Relaxed surfaces of Fe9Pt5Ni2 (P4/mmm)

Miller indices refer to the conventional cell with roughly a = 7.6 Å, c = 3.6 Å. A slab's termination, or an adsorbate's site, needn't be the most stable one. Unless it was free, the lattice is the bulk crystal's, which may come from another functional.

A (221) slab (45 Fe, 10 Ni and 25 Pt atoms, net moment 157.2 μB), relaxed in r2SCAN:
80
Lattice="10.5674 0 0 5.2344 9.1799 0 0 0 22.9397" pbc="T T F"
Fe 3.828 0.735 7.055
Fe 2.534 2.961 7.055
Fe 11.763 5.266 7.087
Fe 10.401 7.61 7.087
Pt 1.165 0.677 7.166
Pt 6.543 0.675 7.224
Pt 5.162 2.999 7.182
Fe 7.852 3.039 7.23
Pt 3.827 5.349 7.224
Fe 6.529 5.315 7.23
Pt 9.174 5.329 7.157
Fe 9.154 0.903 7.253
Ni 10.48 3.037 7.259
Fe 5.319 7.505 7.253
Fe 12.943 7.519 7.309
Ni 7.83 7.6 7.259
Fe 10.736 6.237 9.135
Pt 14.53 8.441 9.237
Pt 2.687 1.561 9.261
Ni 7.953 1.576 9.341
Fe 10.567 1.621 9.322
Fe 9.302 3.871 9.29
Pt 11.949 3.914 9.262
Ni 5.309 6.128 9.341
Fe 7.971 6.163 9.29
Fe 6.642 8.376 9.322
Pt 9.319 8.442 9.262
Fe 5.35 1.607 9.393
Fe 4.046 3.851 9.393
Pt 6.663 3.871 9.387
Fe 13.32 6.119 9.388
Fe 11.914 8.54 9.388
Fe 10.621 4.645 11.391
Fe 9.297 6.926 11.391
Pt 11.917 6.923 11.411
Pt 0.049 0.029 11.47
Ni 5.333 0.029 11.47
Fe 7.957 0.077 11.486
Pt 3.983 2.314 11.529
Fe 6.604 2.311 11.548
Pt 9.244 2.392 11.47
Fe 11.892 2.363 11.454
Ni 2.666 4.619 11.47
Fe 5.279 4.592 11.548
Fe 7.95 4.619 11.47
Pt 6.656 6.846 11.47
Fe 4.008 6.874 11.486
Fe 7.943 9.16 11.454
Fe 11.854 5.386 13.547
Fe 10.55 7.63 13.547
Fe 3.987 0.697 13.552
Fe 9.259 0.861 13.617
Fe 2.58 3.118 13.552
Ni 10.592 3.109 13.599
Pt 9.237 5.366 13.553
Fe 5.334 7.617 13.617
Ni 7.947 7.661 13.599
Pt 1.37 0.796 13.703
Pt 6.581 0.796 13.678
Fe 7.93 3.074 13.65
Pt 3.951 5.323 13.678
Fe 6.599 5.366 13.65
Pt 13.214 7.676 13.679
Fe 5.164 3 13.805
Fe 2.958 1.718 15.631
Ni 8.07 1.637 15.681
Fe 10.581 1.732 15.687
Fe 9.371 3.922 15.71
Pt 12.073 3.888 15.716
Ni 5.42 6.2 15.681
Fe 8.049 6.198 15.71
Fe 6.746 8.334 15.687
Pt 9.358 8.562 15.716
Pt 6.726 3.908 15.783
Pt 10.739 6.238 15.758
Pt 14.735 8.56 15.774
Fe 5.499 1.628 15.852
Fe 4.138 3.971 15.852
Fe 13.366 6.276 15.884
Fe 12.073 8.502 15.884

A (100) slab (18 Fe, 4 Ni and 10 Pt atoms, net moment 62.6 μB), relaxed in r2SCAN with the first 16 atoms held:
32
Lattice="3.7187 0 0 0 7.507 0 0 0 27.402" pbc="T T F"
Fe 0 0 10.864
Fe 1.859 1.922 10.864
Ni 0 3.754 10.864
Fe 1.859 5.585 10.864
Pt 0 1.843 12.706
Fe 1.859 3.754 12.693
Pt 0 5.664 12.706
Fe 1.859 0 12.785
Ni 0 0 14.617
Fe 1.859 1.83 14.617
Pt 0 3.754 14.617
Fe 1.859 5.677 14.617
Fe 1.859 0 16.449
Pt 0 1.843 16.528
Fe 1.859 3.754 16.541
Pt 0 5.664 16.528
Fe 1.859 1.741 7.128
Pt 0 3.754 7.087
Fe 1.859 5.766 7.128
Ni 0 0 7.289
Fe 1.859 0 8.998
Pt 0 1.865 9.025
Fe 1.859 3.754 9.017
Pt 0 5.642 9.025
Fe 0 0 18.407
Fe 1.859 1.924 18.361
Ni 0 3.754 18.353
Fe 1.859 5.583 18.361
Fe 1.859 3.754 20.127
Fe 1.859 0 20.176
Pt 0 1.903 20.161
Pt 0 5.604 20.161

A (211) slab (45 Fe, 10 Ni and 25 Pt atoms, net moment 156.4 μB), relaxed in r2SCAN with the first 32 atoms held:
80
Lattice="8.3776 0 0 -3.3013 10.0385 0 0 0 26.1013" pbc="T T F"
Fe 7.541 1.051 10.847
Pt 6.727 3.59 10.829
Fe 5.973 6.097 10.878
Pt 5.077 8.558 10.874
Ni 5.076 1.618 11.486
Fe 4.251 4.094 11.515
Fe 3.426 6.637 11.486
Fe 2.6 9.18 11.456
Fe 2.612 2.185 12.124
Pt 1.774 4.716 12.097
Fe 0.878 7.177 12.094
Pt 0.124 9.684 12.143
Pt 0.062 2.724 12.732
Fe -0.763 5.269 12.7
Ni -1.589 7.743 12.732
Fe 0.887 0.179 12.763
Fe 5.89 3.263 13.339
Pt 5.077 5.802 13.321
Pt 6.727 0.732 13.366
Fe 4.322 8.309 13.37
Fe 4.251 1.354 13.948
Ni 3.426 3.83 13.978
Fe 2.6 6.306 14.007
Fe 1.775 8.849 13.978
Pt 1.774 1.858 14.635
Fe 0.961 4.397 14.616
Pt 0.124 6.928 14.589
Fe -0.772 9.389 14.586
Pt -1.589 4.936 15.224
Fe -2.414 7.481 15.192
Ni -3.239 9.955 15.224
Fe -0.763 2.391 15.255
Fe 4.169 2.881 7.184
Pt 5.013 0.417 7.276
Pt 3.313 5.315 7.276
Fe 2.556 7.907 7.282
Fe 2.502 0.863 7.759
Pt 0.011 8.414 7.782
Ni 1.715 3.35 7.873
Fe 0.846 5.777 7.883
Pt 0.01 1.382 8.333
Fe -2.509 8.875 8.348
Fe -0.735 3.86 8.391
Pt -1.625 6.361 8.411
Fe 5.161 4.428 8.875
Fe 4.295 7.016 8.917
Fe 5.979 1.929 8.983
Ni 3.469 9.44 8.972
Pt 3.49 2.482 9.604
Fe 2.583 4.932 9.657
Pt 1.805 7.452 9.658
Fe 1.013 9.975 9.689
Pt 1.738 0.485 10.213
Fe 0.907 3.02 10.22
Ni 0.084 5.507 10.24
Fe -0.745 7.963 10.292
Fe 5.967 0.51 15.844
Fe 4.227 5.506 15.813
Pt 3.436 8.023 15.814
Pt 5.064 2.968 15.861
Fe 2.585 3.595 16.399
Ni 1.751 6.069 16.449
Fe 0.959 8.595 16.404
Fe 3.383 1.076 16.499
Fe 0.826 1.545 17.074
Fe -0.724 6.604 17.091
Pt -1.575 9.141 17.127
Pt 0.077 4.068 17.24
Ni 6.826 2.057 17.603
Pt 5.196 7.071 17.708
Fe 4.328 9.652 17.661
Fe 5.975 4.577 17.755
Pt 5.177 0.178 18.28
Fe 4.425 2.651 18.326
Pt 3.449 5.125 18.296
Fe 2.704 7.693 18.285
Ni 0.313 8.228 18.631
Fe 1.953 3.128 18.691
Fe 1.037 5.909 18.721
Fe 2.719 0.697 18.781

A (110) slab (18 Fe, 4 Ni and 10 Pt atoms, net moment 63.9 μB), relaxed in r2SCAN with the first 16 atoms held:
32
Lattice="3.7187 0 0 0 10.6165 0 0 0 23.4778" pbc="T T F"
Pt 0 0 9.716
Ni 0 2.654 9.764
Pt 0 5.308 9.812
Ni 0 7.962 9.764
Fe 1.859 1.36 11.058
Fe 1.859 3.95 11.06
Fe 1.859 6.667 11.06
Fe 1.859 9.256 11.058
Pt 0 0 12.418
Pt 0 2.702 12.418
Fe 0 5.308 12.418
Pt 0 7.914 12.418
Fe 1.859 1.36 13.779
Fe 1.859 3.95 13.777
Fe 1.859 6.667 13.777
Fe 1.859 9.256 13.779
Fe 0 0 7.136
Pt 0 5.308 7.064
Pt 0 2.594 7.202
Pt 0 8.022 7.202
Fe 1.859 1.349 8.411
Fe 1.859 4.009 8.374
Fe 1.859 6.607 8.374
Fe 1.859 9.268 8.411
Ni 0 2.665 15.092
Pt 0 5.308 15.125
Ni 0 7.952 15.092
Pt 0 0 15.183
Fe 1.859 1.394 16.182
Fe 1.859 3.929 16.169
Fe 1.859 6.687 16.169
Fe 1.859 9.223 16.182
